Relaxed crystal structures

Na5(N3)Cl4 (R-3m), relaxed in r2SCAN:
{"group": "R-3m", "cell": {"a": 3.895, "c": 54.16}, "sites": [["N", "3a", 0, 0, 0], ["N", "6c", 0, 0, 0.0217], ["Na", "6c", 0, 0, 0.2879], ["Na", "6c", 0, 0, 0.106], ["Na", "3b", 0, 0, 0.5], ["Cl", "6c", 0, 0, 0.4091], ["Cl", "6c", 0, 0, 0.197]]}

NaLiCl2 (R-3m), relaxed in r2SCAN:
{"group": "R-3m", "cell": {"a": 3.782, "c": 18.733}, "sites": [["Na", "3a", 0, 0, 0], ["Li", "3b", 0, 0, 0.5], ["Cl", "6c", 0, 0, 0.2433]]}

Na7B3N3Cl7 (Pmm2), relaxed in r2SCAN:
{"group": "Pmm2", "cell": {"a": 7.566, "b": 23.835, "c": 4.247}, "sites": [["B", "1a", 0, 0, 0], ["B", "2e", 0.3331, 0, 0.0004], ["B", "1c", 0.5, 0, 0.5018], ["B", "2e", 0.1669, 0, 0.5021], ["N", "1a", 0, 0, 0.3364], ["N", "2e", 0.3335, 0, 0.3364], ["N", "1c", 0.5, 0, 0.8368], ["N", "2e", 0.1665, 0, 0.8366], ["Na", "2g", 0, 0.1518, 0.2507], ["Na", "2h", 0.5, 0.1518, 0.2499], ["Cl", "4i", 0.2503, 0.1484, 0.75], ["Cl", "2g", 0, 0.2668, 0.25], ["Cl", "2h", 0.5, 0.2669, 0.2499], ["Na", "4i", 0.2501, 0.2657, 0.75], ["Na", "2g", 0, 0.3834, 0.25], ["Na", "2h", 0.5, 0.3834, 0.25], ["Cl", "4i", 0.25, 0.3831, 0.75], ["Cl", "1b", 0, 0.5, 0.25], ["Cl", "1d", 0.5, 0.5, 0.25], ["Na", "2f", 0.25, 0.5, 0.75]]}

Na3CH2Cl3 (Cmme), relaxed in r2SCAN:
{"group": "Cmme", "cell": {"a": 7.748, "b": 7.962, "c": 30.289}, "sites": [["C", "4g", 0, 0.25, 0.0143], ["C", "8n", 0.334, 0.25, 0.0135], ["H", "8m", 0, 0.3607, 0.0359], ["H", "16o", 0.3345, 0.3601, 0.0352], ["Na", "4g", 0, 0.25, 0.1298], ["Na", "4g", 0, 0.25, 0.87], ["Cl", "8l", 0.25, 0, 0.1276], ["Cl", "4g", 0, 0.25, 0.2216], ["Cl", "4g", 0, 0.25, 0.7784], ["Na", "8l", 0.25, 0, 0.2209], ["Na", "4g", 0, 0.25, 0.3143], ["Na", "4g", 0, 0.25, 0.6856], ["Cl", "8l", 0.25, 0, 0.3141], ["Cl", "4g", 0, 0.25, 0.4071], ["Cl", "4g", 0, 0.25, 0.5929], ["Na", "8l", 0.25, 0, 0.4071], ["Na", "4g", 0, 0.25, 0.5], ["Cl", "4b", 0.25, 0, 0.5]]}

Na13C6H6Cl13 (Cccm), relaxed in r2SCAN:
{"group": "Cccm", "cell": {"a": 3.913, "b": 85.127, "c": 7.738}, "sites": [["C", "8l", 0.112, 0.2435, 0], ["C", "16m", 0.1122, 0.2435, 0.3333], ["H", "8l", 0.2496, 0.2322, 0], ["H", "16m", 0.2481, 0.2322, 0.3327], ["Na", "4c", 0, 0, 0], ["Cl", "4b", 0, 0.5, 0.25], ["Cl", "8l", 0, 0.0332, 0], ["Na", "8h", 0, 0.5332, 0.25], ["Na", "8l", 0, 0.0664, 0], ["Cl", "8h", 0, 0.5664, 0.25], ["Cl", "8l", 0, 0.0996, 0], ["Na", "8h", 0, 0.5996, 0.25], ["Na", "8l", 0, 0.1327, 0], ["Cl", "8h", 0, 0.6328, 0.25], ["Cl", "8l", 0, 0.1659, 0], ["Na", "8h", 0, 0.6661, 0.25], ["Na", "8l", 0, 0.1986, 0], ["Cl", "8h", 0, 0.6995, 0.25]]}

Na5C2H3Cl5 (P2/m), no spin, relaxed in r2SCAN:
{"group": "P2/m", "cell": {"a": 5.63, "b": 5.344, "c": 34.601, "beta": 91.86}, "sites": [["C", "2m", 0.1312, 0, 0.9948], ["C", "2n", 0.1313, 0.5, 0.9949], ["C", "4o", 0.1918, 0.2503, 0.973], ["H", "2m", 0.2368, 0, 0.0221], ["H", "2n", 0.2359, 0.5, 0.0223], ["H", "4o", 0.093, 0.2509, 0.9451], ["H", "4o", 0.3806, 0.2497, 0.9663], ["Na", "2m", 0.1766, 0, 0.134], ["Na", "2n", 0.6772, 0.5, 0.1325], ["Cl", "2m", 0.6753, 0, 0.1316], ["Cl", "2n", 0.1769, 0.5, 0.1297], ["Cl", "2m", 0.1927, 0, 0.214], ["Cl", "2n", 0.693, 0.5, 0.2135], ["Na", "2m", 0.6926, 0, 0.2132], ["Na", "2n", 0.1928, 0.5, 0.2127], ["Na", "2m", 0.2093, 0, 0.2956], ["Na", "2n", 0.709, 0.5, 0.2953], ["Cl", "2m", 0.7092, 0, 0.2953], ["Cl", "2n", 0.209, 0.5, 0.2951], ["Cl", "2m", 0.2254, 0, 0.3772], ["Cl", "2n", 0.7255, 0.5, 0.3771], ["Na", "2m", 0.7254, 0, 0.3772], ["Na", "2n", 0.2255, 0.5, 0.3771], ["Na", "2m", 0.2417, 0, 0.4591], ["Na", "2n", 0.7419, 0.5, 0.459], ["Cl", "2m", 0.7418, 0, 0.459], ["Cl", "2n", 0.2419, 0.5, 0.459]]}

Na5C2H3Cl5 (P2/m), relaxed in LDA:
{"group": "P2/m", "cell": {"a": 5.473, "b": 5.254, "c": 33.051, "beta": 92.49}, "sites": [["C", "2m", 0.1357, 0, 0.9959], ["C", "2n", 0.1359, 0.5, 0.9961], ["C", "4o", 0.2045, 0.2506, 0.9743], ["H", "2m", 0.2362, 0, 0.026], ["H", "2n", 0.2341, 0.5, 0.0264], ["H", "4o", 0.1105, 0.252, 0.9438], ["H", "4o", 0.4028, 0.2496, 0.9689], ["Na", "2m", 0.1523, 0, 0.1273], ["Na", "2n", 0.6525, 0.5, 0.1253], ["Cl", "2m", 0.65, 0, 0.1252], ["Cl", "2n", 0.1528, 0.5, 0.1226], ["Cl", "2m", 0.1732, 0, 0.2089], ["Cl", "2n", 0.674, 0.5, 0.2082], ["Na", "2m", 0.673, 0, 0.2082], ["Na", "2n", 0.1738, 0.5, 0.2073], ["Na", "2m", 0.1953, 0, 0.292], ["Na", "2n", 0.6955, 0.5, 0.2915], ["Cl", "2m", 0.6952, 0, 0.2917], ["Cl", "2n", 0.1954, 0.5, 0.2913], ["Cl", "2m", 0.2173, 0, 0.3751], ["Cl", "2n", 0.7172, 0.5, 0.3749], ["Na", "2m", 0.7172, 0, 0.375], ["Na", "2n", 0.2172, 0.5, 0.3748], ["Na", "2m", 0.239, 0, 0.4584], ["Na", "2n", 0.7392, 0.5, 0.4583], ["Cl", "2m", 0.739, 0, 0.4583], ["Cl", "2n", 0.2392, 0.5, 0.4583]]}

Na5C2H3Cl5 (P2/m), relaxed in r2SCAN:
{"group": "P2/m", "cell": {"a": 5.63, "b": 5.344, "c": 34.605, "beta": 91.85}, "sites": [["C", "2m", 0.1311, 0, 0.9947], ["C", "2n", 0.1312, 0.5, 0.9948], ["C", "4o", 0.1915, 0.2503, 0.973], ["H", "2m", 0.237, 0, 0.022], ["H", "2n", 0.2362, 0.5, 0.0222], ["H", "4o", 0.0924, 0.2509, 0.9451], ["H", "4o", 0.3802, 0.2497, 0.9662], ["Na", "2m", 0.1771, 0, 0.1341], ["Na", "2n", 0.6775, 0.5, 0.1326], ["Cl", "2m", 0.6758, 0, 0.1317], ["Cl", "2n", 0.1773, 0.5, 0.1297], ["Cl", "2m", 0.1929, 0, 0.2141], ["Cl", "2n", 0.6932, 0.5, 0.2136], ["Na", "2m", 0.6927, 0, 0.2133], ["Na", "2n", 0.1931, 0.5, 0.2128], ["Na", "2m", 0.2094, 0, 0.2957], ["Na", "2n", 0.7092, 0.5, 0.2953], ["Cl", "2m", 0.7092, 0, 0.2954], ["Cl", "2n", 0.2092, 0.5, 0.2952], ["Cl", "2m", 0.2255, 0, 0.3773], ["Cl", "2n", 0.7256, 0.5, 0.3772], ["Na", "2m", 0.7255, 0, 0.3772], ["Na", "2n", 0.2256, 0.5, 0.3771], ["Na", "2m", 0.2418, 0, 0.4591], ["Na", "2n", 0.7419, 0.5, 0.4591], ["Cl", "2m", 0.7418, 0, 0.4591], ["Cl", "2n", 0.2419, 0.5, 0.4591]]}
